Relaxed structures from a DFT study of interstitial F at the (112)[1-10] symmetric tilt grain boundary in C11b MoSi2

They can include metastable forms and reference structures, such as a clean host or a free molecule. Learned potentials proposed many of the starting structures, and made any amorphous part.

A periodic cell (1 F, 56 Mo and 112 Si atoms), relaxed in r2SCAN with the first 20 atoms held:
169
Lattice="9.056 0 0 4.528 9.0347 0 0 0 28.2001" pbc="T T T"
Mo 1.132 0.516 0
Mo 5.66 0.516 0
Mo 5.66 5.033 0
Mo 10.188 5.033 0
Si 3.396 4.014 1.13
Si 7.924 4.014 1.13
Si 7.924 8.532 1.13
Si 12.452 8.532 1.13
Si 5.66 2.734 1.343
Si 10.188 2.734 1.343
Si 5.66 7.251 1.343
Si 10.188 7.251 1.343
Si 5.66 2.734 26.857
Si 10.188 2.734 26.857
Si 5.66 7.251 26.857
Si 10.188 7.251 26.857
Si 3.396 4.014 27.07
Si 7.924 4.014 27.07
Si 7.924 8.532 27.07
Si 12.452 8.532 27.07
Mo 3.396 1.692 2.197
Mo 7.924 1.692 2.197
Mo 3.396 6.21 2.197
Mo 7.924 6.21 2.197
Si 1.132 0.558 2.741
Si 5.66 0.557 2.741
Si 5.66 5.075 2.741
Si 10.188 5.075 2.741
Si 3.395 3.956 3.552
Si 7.924 3.956 3.552
Si 7.924 8.473 3.551
Si 12.451 8.473 3.551
Mo 5.66 2.82 4.085
Mo 10.188 2.82 4.085
Mo 5.66 7.337 4.083
Mo 10.188 7.337 4.084
Si 3.395 1.7 4.736
Si 7.923 1.7 4.736
Si 3.396 6.218 4.736
Si 7.923 6.218 4.736
Si 5.659 0.549 5.403
Si 1.131 0.551 5.402
Si 5.659 5.067 5.402
Si 10.187 5.067 5.403
Mo 3.396 3.953 6.081
Mo 7.923 3.953 6.081
Mo 7.924 8.47 6.078
Mo 12.451 8.47 6.079
Si 5.659 2.828 6.692
Si 10.187 2.831 6.694
Si 5.659 7.349 6.69
Si 10.187 7.348 6.693
Si 3.394 1.684 7.389
Si 7.924 1.684 7.389
Si 3.395 6.2 7.381
Si 7.924 6.2 7.381
Mo 1.131 0.565 7.996
Mo 5.659 0.562 8.001
Mo 5.659 5.08 8
Mo 10.187 5.081 8.002
Si 3.395 3.963 8.68
Si 7.923 3.963 8.68
Si 7.926 8.483 8.679
Si 12.449 8.483 8.679
Si 5.659 2.811 9.341
Si 10.187 2.811 9.348
Si 5.659 7.334 9.312
Si 10.187 7.33 9.335
Mo 3.392 1.693 9.997
Mo 7.926 1.693 9.997
Mo 3.401 6.215 9.991
Mo 7.918 6.215 9.991
Si 1.131 0.541 10.528
Si 5.659 0.555 10.534
Si 5.659 5.076 10.527
Si 10.188 5.078 10.533
Si 3.395 3.951 11.339
Si 7.923 3.951 11.338
Si 7.926 8.48 11.367
Si 12.449 8.48 11.368
Mo 5.659 2.807 11.876
Mo 10.187 2.827 11.892
Mo 5.66 7.325 11.876
Mo 10.187 7.331 11.87
Si 3.353 6.301 12.709
Si 7.965 6.3 12.708
Si 3.41 1.784 12.762
Si 7.907 1.783 12.762
Si 5.66 4.967 12.947
Si 5.657 0.489 12.96
Si 1.13 0.551 12.954
Si 10.187 5.018 12.967
Mo 3.429 4.024 14.1
Mo 7.889 4.024 14.1
F 5.659 7.209 14.1
Mo 8.053 8.554 14.1
Mo 12.318 8.555 14.1
Si 5.657 0.489 15.24
Si 1.13 0.551 15.246
Si 10.187 5.019 15.233
Si 5.66 4.967 15.253
Si 3.41 1.784 15.438
Si 7.907 1.783 15.438
Si 3.353 6.301 15.491
Si 7.965 6.3 15.492
Mo 5.659 2.807 16.324
Mo 10.187 2.827 16.308
Mo 5.66 7.325 16.324
Mo 10.187 7.331 16.33
Si 7.926 8.48 16.833
Si 12.449 8.48 16.832
Si 3.395 3.951 16.861
Si 7.923 3.951 16.861
Si 1.132 0.541 17.672
Si 5.659 0.555 17.666
Si 5.659 5.076 17.673
Si 10.188 5.078 17.667
Mo 3.392 1.693 18.203
Mo 7.927 1.693 18.203
Mo 3.401 6.215 18.209
Mo 7.918 6.215 18.209
Si 5.659 2.811 18.859
Si 10.187 2.811 18.852
Si 5.659 7.334 18.888
Si 10.187 7.33 18.865
Si 3.395 3.963 19.52
Si 7.923 3.963 19.52
Si 7.926 8.483 19.521
Si 12.449 8.483 19.521
Mo 1.131 0.565 20.204
Mo 5.659 0.562 20.199
Mo 5.659 5.08 20.2
Mo 10.187 5.081 20.197
Si 3.395 1.684 20.811
Si 7.924 1.684 20.811
Si 3.395 6.2 20.819
Si 7.924 6.2 20.819
Si 5.659 2.828 21.508
Si 10.187 2.831 21.506
Si 5.659 7.349 21.51
Si 10.187 7.348 21.507
Mo 3.396 3.953 22.119
Mo 7.923 3.953 22.119
Mo 7.924 8.47 22.121
Mo 12.451 8.47 22.121
Si 5.66 0.549 22.797
Si 1.131 0.551 22.798
Si 5.66 5.067 22.798
Si 10.188 5.067 22.797
Si 3.396 1.7 23.464
Si 7.924 1.7 23.464
Si 3.396 6.218 23.464
Si 7.923 6.218 23.464
Mo 5.66 2.82 24.115
Mo 10.188 2.82 24.115
Mo 5.66 7.338 24.117
Mo 10.188 7.337 24.116
Si 3.396 3.955 24.648
Si 7.924 3.955 24.648
Si 7.924 8.473 24.649
Si 12.451 8.473 24.649
Si 1.132 0.558 25.459
Si 5.66 0.558 25.459
Si 5.66 5.075 25.459
Si 10.188 5.075 25.459
Mo 3.396 1.692 26.003
Mo 7.924 1.692 26.003
Mo 3.396 6.21 26.003
Mo 7.924 6.21 26.003

A periodic cell (1 F, 56 Mo and 112 Si atoms), relaxed in r2SCAN with the first 20 atoms held:
169
Lattice="9.056 0 0 4.528 9.0347 0 0 0 28.2001" pbc="T T T"
Mo 1.132 0.516 0
Mo 5.66 0.516 0
Mo 5.66 5.033 0
Mo 10.188 5.033 0
Si 3.396 4.014 1.13
Si 7.924 4.014 1.13
Si 7.924 8.532 1.13
Si 12.452 8.532 1.13
Si 5.66 2.734 1.343
Si 10.188 2.734 1.343
Si 5.66 7.251 1.343
Si 10.188 7.251 1.343
Si 5.66 2.734 26.857
Si 10.188 2.734 26.857
Si 5.66 7.251 26.857
Si 10.188 7.251 26.857
Si 3.396 4.014 27.07
Si 7.924 4.014 27.07
Si 7.924 8.532 27.07
Si 12.452 8.532 27.07
Mo 3.396 1.692 2.197
Mo 7.924 1.692 2.197
Mo 3.396 6.21 2.197
Mo 7.923 6.21 2.197
Si 1.132 0.557 2.741
Si 5.66 0.557 2.741
Si 5.66 5.075 2.741
Si 10.188 5.075 2.741
Si 3.396 3.955 3.551
Si 7.923 3.956 3.551
Si 7.924 8.473 3.552
Si 12.451 8.473 3.552
Mo 5.659 2.82 4.083
Mo 10.187 2.82 4.083
Mo 5.659 7.337 4.085
Mo 10.187 7.338 4.085
Si 3.395 1.7 4.736
Si 7.923 1.7 4.736
Si 3.395 6.217 4.736
Si 7.923 6.217 4.736
Si 5.659 0.55 5.403
Si 1.131 0.55 5.402
Si 5.659 5.067 5.403
Si 10.187 5.069 5.402
Mo 3.395 3.953 6.078
Mo 7.922 3.953 6.079
Mo 7.922 8.47 6.08
Mo 12.451 8.47 6.08
Si 5.659 2.831 6.693
Si 10.187 2.832 6.69
Si 5.659 7.346 6.692
Si 10.187 7.349 6.694
Si 3.395 1.683 7.381
Si 7.922 1.683 7.381
Si 3.394 6.201 7.389
Si 7.923 6.201 7.389
Mo 1.131 0.563 8
Mo 5.659 0.564 8.002
Mo 5.659 5.079 8.001
Mo 10.187 5.082 7.995
Si 3.397 3.965 8.679
Si 7.92 3.966 8.679
Si 7.923 8.48 8.68
Si 12.45 8.48 8.68
Si 5.658 2.813 9.335
Si 10.187 2.817 9.312
Si 5.658 7.328 9.341
Si 10.186 7.328 9.348
Mo 3.389 1.698 9.99
Mo 7.928 1.698 9.991
Mo 3.391 6.21 9.997
Mo 7.925 6.21 9.997
Si 1.131 0.559 10.527
Si 5.658 0.561 10.533
Si 5.658 5.073 10.534
Si 10.186 5.058 10.528
Si 7.922 8.469 11.338
Si 12.45 8.468 11.338
Si 3.397 3.962 11.368
Si 7.919 3.963 11.367
Mo 5.659 2.813 11.87
Mo 10.184 2.807 11.876
Mo 5.658 7.325 11.876
Mo 10.186 7.345 11.892
Si 3.437 1.784 12.708
Si 7.882 1.783 12.709
Si 3.41 6.3 12.762
Si 7.907 6.301 12.762
Si 1.129 0.45 12.947
Si 5.658 0.501 12.967
Si 5.659 5.007 12.959
Si 10.186 5.068 12.954
F 10.194 2.692 14.1
Mo 3.528 4.037 14.1
Mo 7.792 4.037 14.1
Mo 7.888 8.542 14.1
Mo 12.483 8.541 14.1
Si 5.659 0.501 15.233
Si 5.659 5.007 15.24
Si 10.186 5.068 15.246
Si 1.128 0.45 15.253
Si 3.41 6.3 15.438
Si 7.907 6.301 15.438
Si 3.437 1.784 15.491
Si 7.882 1.783 15.491
Mo 5.659 2.814 16.329
Mo 10.184 2.807 16.324
Mo 5.659 7.325 16.323
Mo 10.187 7.345 16.308
Si 3.397 3.962 16.832
Si 7.919 3.963 16.833
Si 7.922 8.468 16.861
Si 12.451 8.468 16.861
Si 1.131 0.559 17.673
Si 5.659 0.561 17.667
Si 5.658 5.073 17.665
Si 10.187 5.058 17.672
Mo 3.389 1.698 18.209
Mo 7.928 1.698 18.209
Mo 3.391 6.21 18.203
Mo 7.926 6.21 18.203
Si 5.659 2.813 18.865
Si 10.187 2.817 18.889
Si 5.658 7.328 18.859
Si 10.187 7.328 18.852
Si 3.397 3.966 19.521
Si 7.921 3.966 19.521
Si 7.923 8.48 19.52
Si 12.451 8.48 19.52
Mo 1.131 0.563 20.2
Mo 5.659 0.564 20.197
Mo 5.659 5.079 20.199
Mo 10.187 5.082 20.204
Si 3.396 1.683 20.819
Si 7.923 1.683 20.819
Si 3.394 6.201 20.811
Si 7.924 6.201 20.811
Si 5.659 2.831 21.507
Si 10.187 2.832 21.51
Si 5.659 7.346 21.508
Si 10.187 7.349 21.506
Mo 3.396 3.953 22.121
Mo 7.923 3.953 22.121
Mo 7.923 8.47 22.119
Mo 12.452 8.47 22.119
Si 5.659 0.55 22.797
Si 1.131 0.55 22.798
Si 5.659 5.067 22.797
Si 10.187 5.069 22.798
Si 3.395 1.7 23.464
Si 7.923 1.7 23.464
Si 3.395 6.217 23.464
Si 7.923 6.217 23.464
Mo 5.659 2.82 24.116
Mo 10.187 2.82 24.117
Mo 5.66 7.337 24.115
Mo 10.188 7.338 24.115
Si 3.396 3.956 24.649
Si 7.923 3.956 24.649
Si 7.924 8.473 24.648
Si 12.451 8.473 24.648
Si 1.132 0.558 25.459
Si 5.66 0.557 25.459
Si 5.66 5.075 25.459
Si 10.188 5.075 25.459
Mo 3.396 1.692 26.003
Mo 7.924 1.692 26.003
Mo 3.396 6.21 26.003
Mo 7.924 6.21 26.003

A periodic cell (56 Mo and 112 Si atoms), relaxed in r2SCAN with the first 20 atoms held:
168
Lattice="9.056 0 0 4.528 9.0347 0 0 0 28.2001" pbc="T T T"
Mo 1.132 0.516 0
Mo 5.66 0.516 0
Mo 5.66 5.033 0
Mo 10.188 5.033 0
Si 3.396 4.014 1.13
Si 7.924 4.014 1.13
Si 7.924 8.532 1.13
Si 12.452 8.532 1.13
Si 5.66 2.734 1.343
Si 10.188 2.734 1.343
Si 5.66 7.251 1.343
Si 10.188 7.251 1.343
Si 5.66 2.734 26.857
Si 10.188 2.734 26.857
Si 5.66 7.251 26.857
Si 10.188 7.251 26.857
Si 3.396 4.014 27.07
Si 7.924 4.014 27.07
Si 7.924 8.532 27.07
Si 12.452 8.532 27.07
Mo 3.396 1.692 2.205
Mo 7.924 1.692 2.205
Mo 3.396 6.209 2.205
Mo 7.924 6.209 2.205
Si 1.132 0.557 2.749
Si 10.188 5.075 2.749
Si 5.66 0.558 2.751
Si 5.66 5.075 2.753
Si 3.397 3.954 3.561
Si 7.923 3.954 3.561
Si 7.924 8.472 3.559
Si 12.452 8.472 3.56
Mo 5.66 2.819 4.098
Mo 10.188 2.819 4.096
Mo 5.66 7.335 4.098
Mo 10.188 7.337 4.096
Si 3.396 1.7 4.749
Si 7.924 1.7 4.749
Si 3.396 6.216 4.749
Si 7.924 6.216 4.749
Si 1.132 0.548 5.416
Si 5.66 0.55 5.42
Si 5.66 5.066 5.431
Si 10.188 5.066 5.417
Mo 3.397 3.952 6.097
Mo 7.923 3.952 6.097
Mo 7.923 8.467 6.095
Mo 12.453 8.467 6.095
Si 5.66 2.832 6.713
Si 10.188 2.831 6.708
Si 5.66 7.346 6.708
Si 10.188 7.349 6.709
Si 3.397 1.685 7.403
Si 7.922 1.684 7.403
Si 3.397 6.196 7.405
Si 7.922 6.196 7.405
Mo 1.131 0.561 8.018
Mo 5.659 0.56 8.02
Mo 5.66 5.078 8.047
Mo 10.187 5.079 8.019
Si 3.4 3.967 8.709
Si 7.919 3.967 8.709
Si 7.925 8.482 8.696
Si 12.45 8.482 8.696
Si 5.659 7.305 9.339
Si 5.659 2.832 9.371
Si 10.187 2.812 9.354
Si 10.187 7.333 9.367
Mo 3.396 1.695 10.014
Mo 7.922 1.694 10.014
Mo 3.399 6.213 10.031
Mo 7.92 6.212 10.031
Si 1.131 0.564 10.542
Si 10.187 5.062 10.539
Si 5.659 0.578 10.562
Si 5.659 5.087 10.707
Si 7.93 8.475 11.347
Si 12.444 8.475 11.347
Si 3.421 3.956 11.387
Si 7.897 3.956 11.387
Mo 5.659 2.783 11.923
Mo 10.187 2.81 11.892
Mo 10.187 7.334 11.9
Mo 5.659 7.393 11.909
Si 3.37 1.746 12.743
Si 7.948 1.746 12.743
Si 3.379 6.236 12.706
Si 7.939 6.236 12.706
Si 1.131 0.529 12.972
Si 5.659 0.49 12.971
Si 10.187 5.008 12.958
Mo 3.246 3.923 14.1
Mo 8.071 3.922 14.1
Si 5.658 4.062 14.1
Si 5.658 6.432 14.1
Mo 7.88 8.479 14.1
Mo 12.493 8.478 14.1
Si 1.131 0.529 15.228
Si 5.659 0.49 15.229
Si 10.186 5.008 15.242
Si 3.37 1.746 15.457
Si 7.948 1.746 15.457
Si 3.379 6.236 15.493
Si 7.938 6.236 15.493
Mo 5.659 2.783 16.276
Mo 10.187 2.811 16.308
Mo 10.187 7.334 16.299
Mo 5.659 7.393 16.291
Si 3.421 3.956 16.813
Si 7.897 3.956 16.813
Si 7.93 8.476 16.852
Si 12.444 8.475 16.853
Si 5.659 5.087 17.492
Si 5.659 0.578 17.638
Si 1.131 0.564 17.658
Si 10.187 5.062 17.66
Mo 3.396 1.695 18.185
Mo 7.922 1.695 18.185
Mo 3.398 6.213 18.168
Mo 7.919 6.213 18.168
Si 5.659 2.832 18.829
Si 10.187 2.812 18.846
Si 10.187 7.333 18.833
Si 5.659 7.305 18.86
Si 3.4 3.967 19.491
Si 7.918 3.967 19.491
Si 7.924 8.482 19.504
Si 12.45 8.482 19.504
Mo 1.131 0.561 20.181
Mo 5.659 0.56 20.18
Mo 5.659 5.078 20.152
Mo 10.187 5.079 20.181
Si 3.397 1.685 20.796
Si 7.921 1.685 20.797
Si 3.396 6.196 20.795
Si 7.922 6.197 20.795
Si 5.659 2.832 21.487
Si 10.187 2.831 21.491
Si 5.659 7.346 21.491
Si 10.187 7.349 21.491
Mo 3.396 3.952 22.103
Mo 7.922 3.952 22.102
Mo 7.922 8.467 22.105
Mo 12.452 8.467 22.105
Si 1.131 0.548 22.784
Si 5.659 0.55 22.78
Si 5.659 5.066 22.769
Si 10.187 5.066 22.783
Si 3.396 1.7 23.451
Si 7.923 1.7 23.451
Si 3.396 6.216 23.451
Si 7.923 6.216 23.451
Mo 5.659 2.819 24.102
Mo 10.187 2.819 24.104
Mo 5.66 7.335 24.102
Mo 10.188 7.337 24.104
Si 3.396 3.954 24.639
Si 7.923 3.954 24.639
Si 7.924 8.472 24.64
Si 12.452 8.472 24.64
Si 1.132 0.558 25.45
Si 5.66 0.559 25.449
Si 5.66 5.075 25.447
Si 10.188 5.075 25.451
Mo 3.396 1.692 25.995
Mo 7.924 1.692 25.995
Mo 3.396 6.209 25.995
Mo 7.923 6.209 25.995

A slab (1 F, 56 Mo and 112 Si atoms), relaxed in r2SCAN with the first 20 atoms held:
169
Lattice="9.056 0 0 4.528 9.0347 0 0 0 40.27" pbc="T T F"
Si 5.659 2.78 17.809
Si 10.187 2.78 17.809
Si 5.659 7.297 17.809
Si 10.187 7.297 17.809
Si 3.395 4.061 18.023
Si 7.923 4.061 18.023
Si 7.923 8.578 18.023
Si 12.451 8.578 18.023
Mo 1.131 0.563 19.155
Mo 5.659 0.563 19.155
Mo 5.659 5.081 19.155
Mo 10.187 5.081 19.155
Si 3.395 4.065 20.284
Si 7.923 4.065 20.284
Si 7.923 8.582 20.284
Si 12.451 8.582 20.284
Si 5.659 2.782 20.499
Si 10.187 2.782 20.499
Si 5.659 7.3 20.499
Si 10.187 7.3 20.499
F 3.395 0.94 5.292
Si 3.394 2.036 6.494
Si 7.922 2.153 6.489
Si 3.395 6.635 6.511
Si 7.923 6.632 6.515
Mo 5.647 2.832 7.307
Mo 10.198 2.833 7.306
Mo 5.659 7.316 7.292
Mo 10.187 7.316 7.293
Si 3.395 3.994 7.912
Si 7.923 4.001 7.923
Si 12.451 8.505 7.926
Si 7.922 8.474 7.958
Si 1.125 0.597 8.408
Si 5.664 0.597 8.409
Si 5.648 5.112 8.432
Si 10.197 5.112 8.432
Mo 3.395 1.719 9.171
Mo 7.923 1.732 9.184
Mo 7.922 6.24 9.202
Mo 3.395 6.255 9.202
Si 5.653 2.848 9.804
Si 10.192 2.848 9.804
Si 5.658 7.362 9.805
Si 10.187 7.362 9.805
Si 3.395 4 10.46
Si 7.923 3.99 10.47
Si 7.923 8.504 10.478
Si 12.451 8.512 10.468
Mo 1.132 0.602 11.125
Mo 5.657 0.602 11.125
Mo 5.659 5.118 11.138
Mo 10.186 5.118 11.138
Si 3.394 1.725 11.755
Si 7.923 1.725 11.759
Si 3.395 6.242 11.767
Si 7.922 6.239 11.768
Si 5.658 2.867 12.446
Si 10.187 2.868 12.446
Si 5.658 7.385 12.449
Si 10.187 7.385 12.449
Mo 3.395 3.995 13.072
Mo 7.923 3.994 13.076
Mo 7.923 8.515 13.074
Mo 12.451 8.515 13.074
Si 1.13 0.598 13.727
Si 5.659 0.598 13.727
Si 5.659 5.115 13.731
Si 10.186 5.115 13.731
Si 3.395 1.743 14.411
Si 7.923 1.743 14.411
Si 3.395 6.261 14.412
Si 7.923 6.261 14.413
Mo 5.658 2.866 15.065
Mo 10.187 2.866 15.065
Mo 5.659 7.384 15.066
Mo 10.187 7.384 15.066
Si 3.395 4.001 15.597
Si 7.923 4.001 15.598
Si 7.923 8.519 15.598
Si 12.451 8.519 15.598
Si 1.131 0.605 16.401
Si 5.659 0.605 16.402
Si 5.659 5.122 16.402
Si 10.187 5.122 16.402
Mo 3.395 1.738 16.955
Mo 7.923 1.738 16.955
Mo 3.395 6.256 16.956
Mo 7.923 6.256 16.956
Mo 3.395 1.741 21.355
Mo 7.923 1.741 21.355
Mo 3.395 6.258 21.355
Mo 7.923 6.258 21.355
Si 1.131 0.607 21.903
Si 5.659 0.607 21.903
Si 5.659 5.124 21.902
Si 10.187 5.124 21.902
Si 3.395 4.004 22.71
Si 7.923 4.004 22.71
Si 7.923 8.521 22.71
Si 12.451 8.521 22.71
Mo 5.659 2.869 23.245
Mo 10.187 2.869 23.245
Mo 5.659 7.386 23.245
Mo 10.187 7.386 23.245
Si 3.395 1.748 23.897
Si 7.923 1.748 23.897
Si 3.395 6.266 23.897
Si 7.923 6.266 23.897
Si 1.131 0.6 24.573
Si 5.659 0.6 24.573
Si 5.659 5.118 24.573
Si 10.187 5.118 24.573
Mo 3.395 4.002 25.239
Mo 7.923 4.002 25.239
Mo 7.923 8.519 25.239
Mo 12.451 8.519 25.239
Si 5.659 2.878 25.86
Si 10.186 2.878 25.86
Si 5.659 7.396 25.86
Si 10.187 7.396 25.86
Si 3.394 1.731 26.546
Si 7.922 1.731 26.546
Si 3.394 6.248 26.546
Si 7.922 6.248 26.546
Mo 1.131 0.611 27.176
Mo 5.659 0.611 27.176
Mo 5.659 5.129 27.176
Mo 10.187 5.129 27.176
Si 3.395 4.004 27.838
Si 7.923 4.004 27.838
Si 7.923 8.521 27.838
Si 12.451 8.521 27.838
Si 5.659 2.856 28.502
Si 10.186 2.856 28.502
Si 5.659 7.373 28.502
Si 10.187 7.373 28.502
Mo 3.395 1.735 29.139
Mo 7.923 1.735 29.139
Mo 3.395 6.252 29.139
Mo 7.923 6.252 29.139
Si 1.131 0.609 29.79
Si 5.659 0.609 29.79
Si 5.659 5.126 29.79
Si 10.187 5.126 29.79
Si 3.395 3.981 30.468
Si 7.923 3.981 30.468
Si 7.923 8.498 30.468
Si 12.451 8.498 30.468
Mo 5.659 2.865 31.075
Mo 10.187 2.865 31.075
Mo 5.659 7.383 31.075
Mo 10.187 7.383 31.075
Si 3.394 1.732 31.846
Si 7.923 1.732 31.846
Si 3.395 6.25 31.846
Si 7.923 6.25 31.846
Si 1.131 0.609 32.333
Si 5.659 0.609 32.333
Si 5.659 5.127 32.333
Si 10.187 5.127 32.333
Mo 3.395 3.944 32.977
Mo 7.923 3.944 32.977
Mo 7.923 8.461 32.977
Mo 12.451 8.461 32.977
Si 5.658 3.276 33.77
Si 10.186 3.276 33.77
Si 5.658 7.793 33.77
Si 10.186 7.793 33.77

A slab (1 F, 56 Mo and 112 Si atoms), relaxed in r2SCAN with the first 20 atoms held:
169
Lattice="9.056 0 0 4.528 9.0347 0 0 0 40.27" pbc="T T F"
Si 5.659 2.78 17.809
Si 10.187 2.78 17.809
Si 5.659 7.297 17.809
Si 10.187 7.297 17.809
Si 3.395 4.061 18.023
Si 7.923 4.061 18.023
Si 7.923 8.578 18.023
Si 12.451 8.578 18.023
Mo 1.131 0.563 19.155
Mo 5.659 0.563 19.155
Mo 5.659 5.081 19.155
Mo 10.187 5.081 19.155
Si 3.395 4.065 20.284
Si 7.923 4.065 20.284
Si 7.923 8.582 20.284
Si 12.451 8.582 20.284
Si 5.659 2.782 20.499
Si 10.187 2.782 20.499
Si 5.659 7.3 20.499
Si 10.187 7.3 20.499
Si 3.395 2.139 6.498
Si 7.923 2.139 6.498
Si 3.395 6.656 6.498
Si 7.923 6.656 6.498
Mo 5.659 2.809 7.292
Mo 10.187 2.809 7.292
Mo 5.659 7.327 7.292
Mo 10.187 7.327 7.292
Si 3.395 3.993 7.931
Si 7.923 3.993 7.931
Si 7.923 8.511 7.931
Si 12.451 8.511 7.931
Si 1.131 0.597 8.425
Si 5.659 0.597 8.425
Si 5.659 5.115 8.425
Si 10.187 5.115 8.425
Mo 3.395 1.732 9.191
Mo 7.923 1.732 9.191
Mo 3.395 6.249 9.191
Mo 7.923 6.249 9.191
Si 5.659 2.846 9.805
Si 10.187 2.846 9.805
Si 5.659 7.363 9.805
Si 10.187 7.363 9.805
Si 3.395 3.994 10.47
Si 7.923 3.994 10.47
Si 7.923 8.511 10.47
Si 12.451 8.511 10.47
Mo 1.131 0.601 11.131
Mo 5.659 0.601 11.131
Mo 5.659 5.118 11.131
Mo 10.187 5.118 11.131
Si 3.395 1.725 11.763
Si 7.923 1.725 11.763
Si 3.395 6.242 11.763
Si 7.923 6.242 11.763
Si 5.659 2.868 12.448
Si 10.187 2.868 12.448
Si 5.659 7.385 12.448
Si 10.187 7.385 12.448
Mo 3.395 3.997 13.073
Mo 7.923 3.997 13.073
Mo 7.923 8.514 13.073
Mo 12.451 8.514 13.073
Si 1.131 0.598 13.729
Si 5.659 0.598 13.729
Si 5.659 5.115 13.729
Si 10.187 5.115 13.729
Si 3.395 1.743 14.412
Si 7.923 1.743 14.412
Si 3.395 6.26 14.412
Si 7.923 6.26 14.412
Mo 5.659 2.867 15.064
Mo 10.187 2.867 15.064
Mo 5.659 7.384 15.064
Mo 10.187 7.384 15.064
Si 3.395 4.001 15.598
Si 7.923 4.001 15.598
Si 7.923 8.519 15.598
Si 12.451 8.519 15.598
Si 1.131 0.605 16.402
Si 5.659 0.605 16.402
Si 5.659 5.122 16.402
Si 10.187 5.122 16.402
Mo 3.395 1.738 16.955
Mo 7.923 1.738 16.955
Mo 3.395 6.256 16.955
Mo 7.923 6.256 16.955
Mo 3.394 1.741 21.355
Mo 7.922 1.741 21.355
Mo 3.394 6.259 21.355
Mo 7.922 6.259 21.355
Si 1.13 0.607 21.904
Si 5.658 0.607 21.903
Si 5.658 5.124 21.903
Si 10.186 5.124 21.903
Si 3.394 4.004 22.71
Si 7.922 4.003 22.709
Si 7.922 8.521 22.709
Si 12.45 8.521 22.71
Mo 5.658 2.869 23.245
Mo 10.186 2.869 23.246
Mo 5.658 7.386 23.245
Mo 10.186 7.386 23.245
Si 3.393 1.748 23.896
Si 7.922 1.748 23.897
Si 3.393 6.265 23.897
Si 7.922 6.265 23.896
Si 1.129 0.601 24.576
Si 5.658 0.6 24.574
Si 5.658 5.117 24.572
Si 10.185 5.117 24.574
Mo 3.394 4.002 25.24
Mo 7.921 4 25.238
Mo 7.921 8.519 25.238
Mo 12.449 8.519 25.239
Si 5.657 2.879 25.861
Si 10.185 2.878 25.861
Si 5.657 7.396 25.86
Si 10.185 7.395 25.859
Si 3.393 1.73 26.544
Si 7.921 1.73 26.547
Si 3.393 6.248 26.545
Si 7.921 6.248 26.542
Mo 1.129 0.612 27.177
Mo 5.657 0.612 27.176
Mo 5.657 5.127 27.175
Mo 10.184 5.127 27.178
Si 3.392 4.005 27.839
Si 7.922 4.003 27.837
Si 7.92 8.523 27.836
Si 12.45 8.522 27.84
Si 5.656 2.857 28.506
Si 10.185 2.85 28.501
Si 5.654 7.374 28.499
Si 10.187 7.37 28.494
Mo 3.392 1.733 29.143
Mo 7.923 1.734 29.143
Mo 3.393 6.248 29.135
Mo 7.918 6.251 29.129
Si 1.127 0.62 29.817
Si 5.659 0.605 29.792
Si 5.658 5.133 29.79
Si 10.18 5.131 29.817
Si 3.389 3.983 30.465
Si 7.92 3.982 30.461
Si 7.917 8.494 30.461
Si 12.454 8.492 30.47
Mo 5.653 2.87 31.079
Mo 10.186 2.871 31.09
Mo 5.654 7.388 31.079
Mo 10.183 7.38 31.057
Si 3.432 1.719 31.811
Si 7.883 1.729 31.832
Si 3.348 6.238 31.844
Si 7.949 6.253 31.812
Si 5.604 5.137 32.326
Si 1.161 0.61 32.445
Si 5.661 0.582 32.352
Si 10.169 5.092 32.432
Mo 3.39 3.94 32.981
Mo 7.889 3.98 32.969
Mo 7.948 8.434 32.971
Mo 12.453 8.445 32.975
Si 9.764 2.632 33.653
Si 5.683 7.645 33.726
Si 10.207 7.658 33.705
Si 5.652 3.294 33.776
F 2.104 2.985 34.572
